Relaxed structures from a DFT study of the Ga vacancy at the threading screw (c-type) dislocation in GaN (P63mc)

They can include metastable forms and reference structures, such as a clean host or a free molecule. Learned potentials proposed many of the starting structures, and made any amorphous part.

The defect in the dipole's cell (Ga335N336, charge -2), relaxed in r2SCAN:
671
Lattice="17.5781 -19.2567 2.5678 20.6375 19.2567 -2.5087 0 0 10.3674" pbc="T T T"
N 15.382 13.294 -1.371
N 16.97 10.531 -1.329
N 23.315 10.556 -1.303
N 24.888 13.331 -1.289
N 20.14 10.55 -1.238
N 18.538 13.315 -1.172
N 21.713 13.324 -1.151
N 23.275 16.096 -0.981
Ga 13.757 8.696 -0.911
Ga 26.528 8.724 -0.898
N 20.097 16.088 -0.928
Ga 15.349 11.452 -0.786
Ga 15.358 5.946 -0.66
Ga 24.963 5.952 -0.699
Ga 16.951 8.7 -0.68
Ga 23.344 8.714 -0.674
Ga 24.924 11.476 -0.733
Ga 20.147 8.711 -0.599
Ga 18.535 11.461 -0.609
Ga 21.731 11.467 -0.593
Ga 16.924 14.213 -0.55
Ga 18.562 5.956 -0.515
Ga 21.763 5.962 -0.527
Ga 23.311 14.224 -0.503
Ga 23.394 3.212 -0.378
Ga 20.115 14.216 -0.446
Ga 16.978 3.208 -0.335
Ga 20.185 3.212 -0.296
N 4.232 3.237 -0.244
Ga 18.493 16.961 -0.216
Ga 21.683 16.967 -0.211
Ga 12.204 0.464 0.021
Ga 15.405 0.467 -0.013
Ga 18.609 0.467 -0.009
Ga 21.825 0.472 -0.017
N 32.795 3.236 0.02
N 7.484 3.226 0.059
N 9.258 0.384 0.235
Ga 2.613 2.286 0.242
Ga 23.434 -2.262 0.356
Ga 5.816 2.286 0.357
Ga 34.418 2.263 0.409
N 28.311 -3.195 0.521
Ga 13.834 -2.279 0.479
N 9.05 5.947 0.503
N 31.233 5.988 0.47
Ga 26.654 -2.227 0.579
N 29.589 3.267 0.622
Ga 31.229 2.263 0.677
N 10.623 8.699 0.7
N 29.656 8.742 0.728
Ga 25.007 -5.005 0.775
N 8.945 -3.141 0.776
N 10.737 3.213 0.804
N 7.425 -5.92 0.918
Ga 12.245 -5.017 0.906
Ga 10.633 -2.239 0.936
Ga 9.047 2.385 0.867
Ga 7.391 5.029 0.874
Ga 32.862 5.022 0.855
N 28.069 5.981 0.91
N 12.228 5.941 0.972
N 13.799 8.694 1.045
Ga 10.65 -7.764 1.138
Ga 26.575 -7.782 1.085
N 26.487 8.737 1.058
Ga 28.168 -5.006 1.204
N 31.409 -3.186 1.17
Ga 8.987 7.777 1.152
N 15.394 11.44 1.168
N 24.896 11.5 1.222
N 5.802 -3.16 1.319
N 26.548 3.141 1.291
Ga 29.713 5.039 1.309
N 15.384 5.918 1.298
N 24.929 5.94 1.257
N 16.973 8.686 1.275
N 23.325 8.715 1.281
N 18.554 11.467 1.346
Ga 9.059 -4.979 1.361
N 13.814 3.135 1.435
Ga 10.586 5.023 1.389
N 18.569 5.929 1.44
N 21.752 5.94 1.429
N 20.149 8.704 1.355
N 21.726 11.48 1.361
N 16.967 14.231 1.406
Ga 7.475 -7.767 1.494
Ga 29.745 -7.792 1.458
Ga 29.788 -2.224 1.547
N 28.448 0.288 1.486
Ga 12.168 7.784 1.54
Ga 28.115 7.806 1.534
N 20.128 14.24 1.509
N 23.299 14.255 1.453
N 34.506 -3.167 1.552
N 16.993 3.162 1.623
N 23.372 3.168 1.579
Ga 31.332 -5.035 1.705
N 7.155 -0.367 1.669
Ga 28.184 2.21 1.726
N 20.183 3.172 1.661
Ga 13.758 10.535 1.658
Ga 26.52 10.567 1.711
N 18.525 16.998 1.74
N 21.693 17.004 1.744
Ga 5.868 -5.028 1.786
N 4.147 -0.388 1.814
Ga 26.56 5.022 1.777
Ga 15.354 7.78 1.842
Ga 24.943 7.795 1.832
Ga 7.387 -2.249 1.891
N 0.997 -0.406 1.868
N 32.851 -0.377 1.913
N 36.032 -0.406 1.946
N 15.429 0.393 1.944
N 18.614 0.414 1.947
N 21.815 0.415 1.94
N 25.041 0.386 1.882
Ga 13.761 5.025 1.867
Ga 16.951 10.527 1.902
Ga 23.334 10.555 1.924
Ga 15.36 13.259 1.864
Ga 24.92 13.321 1.939
N 12.258 0.286 1.977
Ga 18.554 7.787 1.995
Ga 21.75 7.797 1.992
Ga 20.139 10.546 1.992
N 29.629 -0.338 2.09
Ga 12.239 2.219 2.053
Ga 16.965 5.038 2.091
Ga 20.166 5.044 2.148
Ga 23.365 5.043 2.057
Ga 18.529 13.293 2.058
Ga 21.723 13.304 2.077
Ga 4.233 -2.278 2.194
N 20.226 -2.329 2.246
Ga 32.887 -2.293 2.191
Ga 24.988 2.287 2.223
N 2.604 2.351 2.198
Ga 23.303 16.061 2.246
N 15.371 -16.034 2.324
N 18.589 -16.028 2.263
N 17.029 -2.336 2.271
N 23.434 -2.334 2.314
Ga 8.802 0.347 2.313
Ga 15.397 2.287 2.311
N 5.793 2.38 2.307
Ga 20.103 16.047 2.3
N 13.845 -2.36 2.431
Ga 18.589 2.297 2.382
Ga 21.787 2.299 2.366
N 34.421 2.338 2.372
N 16.991 -13.292 2.51
N 20.203 -13.288 2.516
N 18.621 -5.07 2.478
N 21.821 -5.066 2.524
N 18.605 -10.55 2.608
N 17.013 -7.811 2.629
N 20.215 -7.808 2.614
N 15.425 -5.077 2.581
N 26.674 -2.36 2.567
Ga 2.578 0.461 2.599
Ga 5.705 0.474 2.589
N 13.785 -13.284 2.658
N 23.419 -13.293 2.694
N 15.402 -10.549 2.686
N 21.813 -10.548 2.686
N 25.021 -5.057 2.73
Ga 17.025 -0.452 2.69
Ga 26.628 -0.45 2.687
Ga 20.215 -0.447 2.68
Ga 23.418 -0.442 2.684
Ga 34.441 0.434 2.724
Ga 31.344 0.528 2.724
Ga 37.621 0.451 2.685
N 31.212 2.413 2.663
Ga 16.987 -16.977 2.818
N 13.815 -7.809 2.794
N 23.417 -7.803 2.754
Ga 13.856 -0.458 2.751
N 8.957 2.271 2.822
N 7.419 5.06 2.828
N 32.84 5.076 2.813
N 25.015 -10.555 2.919
N 12.203 -10.526 2.908
N 12.234 -5.085 2.859
N 10.679 -2.418 2.896
N 26.605 -7.806 3.041
Ga 18.631 -3.199 2.968
Ga 21.823 -3.189 2.997
Ga 4.189 3.21 2.982
Ga 15.403 -14.232 3.134
Ga 18.595 -14.225 3.067
N 10.609 -7.764 3.096
Ga 15.453 -3.206 3.062
Ga 10.72 -0.53 3.106
N 9.033 7.767 3.11
Ga 21.785 -14.223 3.152
Ga 17.011 -11.473 3.24
Ga 20.199 -11.468 3.243
Ga 17.034 -5.958 3.2
Ga 20.218 -5.95 3.175
N 28.208 -5.081 3.16
Ga 25.026 -3.168 3.164
Ga 15.431 -8.718 3.341
Ga 18.616 -8.713 3.255
Ga 21.801 -8.707 3.322
Ga 23.403 -5.941 3.303
N 9.006 -4.987 3.323
Ga 7.371 3.178 3.272
Ga 32.85 3.194 3.25
N 29.635 5.029 3.27
Ga 13.824 -11.469 3.389
Ga 23.384 -11.47 3.404
N 29.79 -7.805 3.415
Ga 13.856 -5.968 3.381
Ga 12.305 -3.234 3.362
N 10.63 4.975 3.351
Ga 24.979 -8.713 3.54
N 7.43 -7.748 3.452
N 29.94 -2.515 3.496
N 12.209 7.754 3.498
N 28.07 7.797 3.491
Ga 12.24 -8.697 3.569
Ga 26.565 -5.956 3.613
N 13.79 10.532 3.614
Ga 10.651 -11.457 3.677
Ga 10.654 -5.927 3.725
N 31.416 -5.09 3.659
N 5.836 -4.977 3.745
Ga 28.205 -3.249 3.72
N 27.982 2.187 3.713
N 26.478 5.019 3.736
Ga 8.98 5.925 3.727
Ga 31.285 5.945 3.697
N 26.485 10.567 3.667
Ga 29.645 3.177 3.846
N 13.804 4.987 3.825
N 15.382 7.765 3.798
N 24.904 7.794 3.789
N 15.36 13.316 3.816
Ga 9.062 -8.689 3.897
Ga 28.154 -8.716 3.877
N 7.419 -2.17 3.85
N 18.558 7.781 3.949
N 21.731 7.793 3.946
Ga 10.576 8.701 3.927
N 16.962 10.541 3.856
N 20.134 10.556 3.946
N 23.311 10.561 3.88
N 24.885 13.333 3.896
Ga 9.074 -3.16 3.981
N 12.249 2.179 3.998
Ga 10.571 3.141 3.998
N 16.978 5.012 4.046
N 23.319 5.032 4.012
Ga 29.701 8.722 3.956
N 18.527 13.324 4.014
N 21.707 13.328 4.033
Ga 29.751 -5.972 4.054
Ga 7.472 -5.925 4.145
N 32.962 -2.26 4.144
N 20.152 5.025 4.102
Ga 28.114 5.963 4.137
N 4.239 -2.232 4.151
Ga 29.715 -0.753 4.155
N 24.888 2.264 4.178
Ga 12.16 5.933 4.198
N 23.27 16.098 4.204
N 15.395 2.248 4.265
N 18.574 2.264 4.337
N 21.744 2.27 4.321
Ga 13.754 8.703 4.272
Ga 26.525 8.726 4.286
N 20.084 16.094 4.257
Ga 15.339 11.467 4.399
Ga 31.37 -3.307 4.454
Ga 5.883 -3.172 4.543
N 5.833 0.533 4.523
Ga 26.536 3.217 4.506
Ga 15.354 5.95 4.524
Ga 24.942 5.97 4.483
Ga 16.945 8.707 4.504
Ga 23.337 8.721 4.509
Ga 24.921 11.478 4.451
N 16.988 -0.489 4.646
N 20.17 -0.484 4.635
N 23.32 -0.488 4.637
N 26.391 -0.499 4.641
N 2.621 0.499 4.554
N 37.638 0.488 4.642
Ga 20.141 8.718 4.585
Ga 18.529 11.468 4.576
Ga 21.727 11.472 4.591
Ga 16.908 14.228 4.637
N 13.783 -0.506 4.708
N 31.261 0.409 4.695
N 34.446 0.473 4.685
Ga 13.753 3.199 4.657
Ga 18.554 5.962 4.668
Ga 21.749 5.972 4.657
Ga 20.108 14.221 4.74
Ga 23.307 14.226 4.682
N 16.987 -16.918 4.776
Ga 34.493 -3.219 4.78
Ga 16.968 3.212 4.848
Ga 23.349 3.232 4.805
N 18.607 -3.227 4.923
Ga 7.496 -0.402 4.907
Ga 27.994 0.486 4.889
N 4.234 3.238 4.94
Ga 20.164 3.22 4.888
N 18.595 -14.177 5.022
N 15.399 -3.23 5.019
N 21.809 -3.226 4.953
Ga 4.238 -0.448 5.047
Ga 18.472 16.967 4.973
Ga 21.674 16.969 4.974
N 15.395 -14.183 5.09
N 21.794 -14.168 5.106
N 20.216 -5.966 5.13
N 25.012 -3.227 5.121
Ga 1.026 -0.459 5.098
N 10.462 -0.404 5.09
Ga 24.889 0.502 5.128
N 17.002 -11.444 5.194
N 20.206 -11.44 5.196
N 18.611 -8.705 5.209
N 17.01 -5.966 5.154
Ga 32.834 -0.501 5.162
Ga 36.043 -0.473 5.182
Ga 12.2 0.464 5.205
Ga 15.394 0.468 5.171
Ga 18.583 0.469 5.175
Ga 21.756 0.477 5.169
N 7.485 3.227 5.243
N 32.787 3.198 5.209
N 13.801 -11.443 5.344
N 15.405 -8.704 5.296
N 21.817 -8.706 5.276
N 13.798 -5.958 5.338
N 23.423 -5.967 5.26
N 12.169 -3.201 5.327
N 23.41 -11.451 5.359
N 9.257 0.384 5.419
Ga 2.616 2.287 5.426
Ga 15.392 -16.064 5.548
Ga 18.583 -16.054 5.49
N 12.199 -8.696 5.525
N 25.019 -8.719 5.497
Ga 17.016 -2.282 5.5
Ga 20.205 -2.279 5.474
Ga 23.39 -2.267 5.541
Ga 5.817 2.286 5.541
N 10.607 -11.457 5.634
N 26.623 -5.959 5.571
Ga 34.435 2.254 5.594
Ga 17.001 -13.306 5.738
Ga 20.186 -13.298 5.745
N 10.589 -5.928 5.685
Ga 18.617 -5.034 5.708
N 28.242 -3.165 5.672
Ga 13.83 -2.28 5.663
N 9.05 5.949 5.687
N 31.234 5.972 5.652
Ga 18.604 -10.546 5.838
N 28.2 -8.728 5.834
Ga 20.207 -7.788 5.844
Ga 15.43 -5.035 5.811
Ga 21.805 -5.029 5.753
Ga 26.559 -2.249 5.775
N 29.589 3.198 5.802
Ga 13.821 -13.304 5.887
Ga 23.373 -13.304 5.92
Ga 15.42 -10.548 5.916
Ga 21.792 -10.544 5.914
N 9.018 -8.693 5.854
Ga 17.02 -7.791 5.859
Ga 31.248 2.177 5.883
N 10.622 8.704 5.884
N 29.658 8.736 5.912
Ga 13.833 -7.787 6.024
Ga 23.394 -7.785 5.982
N 29.785 -5.948 6.009
Ga 24.985 -5.016 5.96
N 8.943 -3.141 5.96
N 10.737 3.214 5.987
Ga 32.859 5.001 6.039
Ga 24.98 -10.553 6.146
Ga 12.236 -10.542 6.136
N 7.424 -5.92 6.103
Ga 12.243 -5.018 6.09
Ga 10.631 -2.24 6.121
Ga 9.048 2.385 6.051
Ga 7.392 5.03 6.057
N 28.07 5.967 6.091
N 12.227 5.944 6.156
N 13.797 8.7 6.228
N 26.489 8.734 6.242
Ga 10.649 -7.766 6.322
Ga 26.572 -7.778 6.269
Ga 8.988 7.779 6.336
Ga 28.15 -4.973 6.388
N 31.327 -3.129 6.378
N 24.914 5.958 6.441
N 15.389 11.454 6.352
N 24.896 11.5 6.406
Ga 9.058 -4.98 6.546
N 5.8 -3.159 6.503
N 26.494 3.188 6.472
Ga 29.719 5.015 6.469
N 15.382 5.921 6.481
N 16.97 8.692 6.459
N 20.145 8.71 6.539
N 23.32 8.722 6.465
N 18.549 11.475 6.53
N 21.723 11.484 6.545
Ga 29.739 -7.779 6.642
N 13.812 3.136 6.619
Ga 10.586 5.024 6.573
N 18.565 5.933 6.624
N 21.744 5.947 6.613
N 16.957 14.25 6.591
N 23.297 14.257 6.637
Ga 7.474 -7.767 6.678
N 34.474 -3.149 6.739
Ga 12.168 7.788 6.723
Ga 28.119 7.799 6.716
N 20.123 14.246 6.693
N 28.079 0.429 6.838
N 16.988 3.164 6.806
N 20.172 3.176 6.845
N 23.348 3.183 6.763
Ga 13.756 10.543 6.84
Ga 31.303 -5.002 6.9
Ga 29.688 -2.116 6.874
N 7.153 -0.367 6.853
Ga 26.521 10.566 6.894
N 18.509 17.006 6.925
N 21.687 17.005 6.928
Ga 5.867 -5.027 6.97
N 4.143 -0.387 6.999
Ga 28.135 2.339 6.979
Ga 26.541 5.052 6.97
Ga 15.352 7.784 7.025
Ga 24.938 7.806 7.019
Ga 15.348 13.279 7.043
Ga 7.385 -2.249 7.076
N 0.986 -0.404 7.055
N 35.998 -0.4 7.141
N 32.728 -0.34 7.141
N 15.424 0.394 7.128
N 18.602 0.416 7.132
N 21.784 0.42 7.129
N 24.952 0.417 7.087
Ga 13.76 5.027 7.05
Ga 16.946 10.535 7.084
Ga 23.331 10.56 7.109
Ga 24.918 13.322 7.122
N 12.255 0.287 7.162
Ga 12.238 2.219 7.237
Ga 23.355 5.054 7.244
Ga 18.551 7.791 7.179
Ga 21.746 7.802 7.177
Ga 20.135 10.551 7.175
Ga 18.52 13.303 7.24
Ga 16.962 5.04 7.275
Ga 20.161 5.048 7.333
Ga 21.718 13.308 7.261
N 18.593 -16.026 7.446
Ga 4.229 -2.277 7.378
N 20.214 -2.328 7.431
Ga 32.84 -2.261 7.387
Ga 24.961 2.311 7.418
N 2.603 2.351 7.382
Ga 23.299 16.063 7.429
N 15.378 -16.034 7.505
N 17.024 -2.337 7.456
N 23.409 -2.327 7.5
N 29.216 -0.223 7.499
Ga 8.8 0.346 7.497
Ga 15.395 2.288 7.495
N 34.426 2.34 7.549
N 5.793 2.38 7.491
Ga 20.091 16.054 7.483
N 13.842 -2.361 7.615
Ga 18.583 2.298 7.567
Ga 21.776 2.304 7.552
N 16.991 -13.292 7.694
N 20.203 -13.287 7.7
N 18.617 -5.072 7.663
N 21.815 -5.066 7.708
N 26.615 -2.325 7.737
N 13.781 -13.296 7.844
N 18.605 -10.551 7.792
N 17.011 -7.813 7.813
N 20.213 -7.809 7.798
N 15.422 -5.079 7.765
Ga 2.571 0.461 7.784
Ga 5.702 0.474 7.773
N 23.419 -13.292 7.878
N 15.399 -10.553 7.87
N 21.813 -10.548 7.87
N 23.415 -7.802 7.938
N 25.01 -5.051 7.917
Ga 13.853 -0.458 7.935
Ga 17.019 -0.452 7.876
Ga 20.201 -0.446 7.869
Ga 23.387 -0.435 7.882
Ga 26.562 -0.414 7.873
Ga 34.364 0.438 7.913
Ga 37.6 0.451 7.872
N 31.221 2.357 7.853
Ga 16.994 -16.977 8.002
N 13.814 -7.812 7.978
N 12.233 -5.087 8.043
N 8.957 2.271 8.007
N 7.419 5.059 8.011
N 32.84 5.064 7.993
N 25.016 -10.552 8.103
N 12.201 -10.533 8.092
N 10.678 -2.419 8.081
Ga 31.046 0.447 8.096
N 26.604 -7.796 8.226
Ga 15.45 -3.207 8.247
Ga 18.625 -3.2 8.152
Ga 21.814 -3.19 8.181
Ga 4.189 3.21 8.166
Ga 15.405 -14.234 8.319
Ga 18.597 -14.225 8.252
Ga 21.786 -14.222 8.336
N 10.609 -7.766 8.28
N 28.196 -5.043 8.347
Ga 25.015 -3.161 8.348
Ga 10.718 -0.531 8.29
N 9.033 7.765 8.294
Ga 17.011 -11.474 8.424
Ga 20.199 -11.467 8.427
Ga 18.615 -8.713 8.439
Ga 17.032 -5.96 8.384
Ga 20.215 -5.951 8.36
Ga 32.848 3.171 8.422
N 29.657 5.058 8.427
Ga 15.429 -8.72 8.525
Ga 21.8 -8.707 8.506
Ga 23.399 -5.94 8.489
N 9.006 -4.988 8.507
Ga 12.303 -3.235 8.547
Ga 7.371 3.178 8.456
N 10.631 4.974 8.535
Ga 13.822 -11.476 8.573
Ga 23.384 -11.468 8.588
N 29.786 -7.791 8.599
N 7.431 -7.75 8.636
Ga 13.855 -5.97 8.565
Ga 24.98 -8.709 8.723
N 29.892 -2.363 8.741
N 12.211 7.751 8.682
N 28.075 7.797 8.672
Ga 12.239 -8.701 8.752
Ga 26.567 -5.941 8.792
N 31.405 -5.059 8.843
N 13.797 10.523 8.796
Ga 10.651 -11.466 8.859
Ga 10.653 -5.929 8.908
N 5.836 -4.977 8.928
Ga 28.248 -3.19 8.916
N 28.124 2.202 8.922
N 26.508 4.997 8.928
Ga 8.981 5.924 8.911
Ga 31.299 5.959 8.878
N 26.487 10.565 8.85
N 7.418 -2.171 9.035
Ga 29.723 3.234 9.028
N 13.807 4.985 9.008
N 15.386 7.761 8.981
N 24.911 7.783 8.975
Ga 9.062 -8.692 9.08
Ga 28.154 -8.709 9.06
N 18.564 7.775 9.133
N 21.738 7.785 9.131
Ga 10.577 8.698 9.111
Ga 29.705 8.724 9.139
Ga 29.745 -5.95 9.231
Ga 9.073 -3.161 9.164
N 12.253 2.179 9.182
Ga 10.574 3.14 9.183
N 16.983 5.009 9.23
N 23.336 5.019 9.198
Ga 7.472 -5.926 9.329
N 4.236 -2.232 9.335
N 32.937 -2.214 9.333
N 20.163 5.019 9.287
Ga 28.129 5.964 9.322
N 15.402 2.247 9.45
N 24.955 2.259 9.367
Ga 12.162 5.93 9.382
N 18.589 2.262 9.522
N 21.776 2.266 9.506
Ga 31.311 -3.233 9.59
Ga 5.882 -3.172 9.727
N 2.612 0.498 9.738
N 5.831 0.532 9.707
Ga 26.621 3.173 9.701
N 17.005 -0.487 9.832
N 20.214 -0.479 9.825
N 23.438 -0.472 9.838
N 26.723 -0.442 9.819
Ga 28.6 0.332 9.779
N 37.613 0.488 9.827
Ga 13.758 3.197 9.842
N 13.79 -0.505 9.892
N 34.372 0.487 9.868
N 16.986 -16.918 9.959
Ga 34.464 -3.194 9.961
N 31.013 0.516 10.038
N 18.62 -3.222 10.108
N 21.838 -3.216 10.139
Ga 7.495 -0.402 10.09
N 18.596 -14.177 10.206
N 15.406 -3.227 10.203
Ga 4.233 -0.447 10.23
N 15.397 -14.185 10.275
N 21.795 -14.168 10.29
N 17.014 -5.964 10.338
N 20.225 -5.96 10.315
N 25.075 -3.2 10.315
Ga 1.011 -0.457 10.279
N 10.464 -0.403 10.273
Ga 32.689 -0.447 10.316
Ga 25.09 0.477 10.283
N 17.004 -11.444 10.378
N 20.207 -11.439 10.38
N 18.614 -8.703 10.393
N 23.438 -5.956 10.446
Ga 35.995 -0.461 10.351
N 23.411 -11.45 10.543
N 13.802 -11.445 10.528
N 15.407 -8.703 10.479
N 21.821 -8.702 10.461
N 13.801 -5.956 10.522
N 12.172 -3.199 10.51
Ga 15.391 -16.068 10.733
Ga 18.582 -16.055 10.674
N 12.202 -8.692 10.708
N 25.021 -8.719 10.68
Ga 17.025 -2.281 10.684
Ga 20.225 -2.277 10.658
N 10.614 -11.448 10.815
N 26.636 -5.962 10.753
Ga 17.001 -13.306 10.922
Ga 20.187 -13.298 10.928
N 10.591 -5.927 10.868
Ga 18.623 -5.031 10.892
Ga 21.816 -5.023 10.937
Ga 18.606 -10.545 11.022
N 9.02 -8.692 11.037
N 28.203 -8.732 11.018
Ga 17.022 -7.789 11.042
Ga 20.211 -7.784 11.028
Ga 15.434 -5.033 10.995
Ga 13.82 -13.31 11.068
Ga 23.374 -13.303 11.104
Ga 15.421 -10.548 11.099
Ga 21.794 -10.542 11.098
Ga 13.836 -7.785 11.207
Ga 23.4 -7.78 11.166
N 29.803 -5.966 11.191
Ga 24.981 -10.553 11.33
Ga 12.241 -10.537 11.319
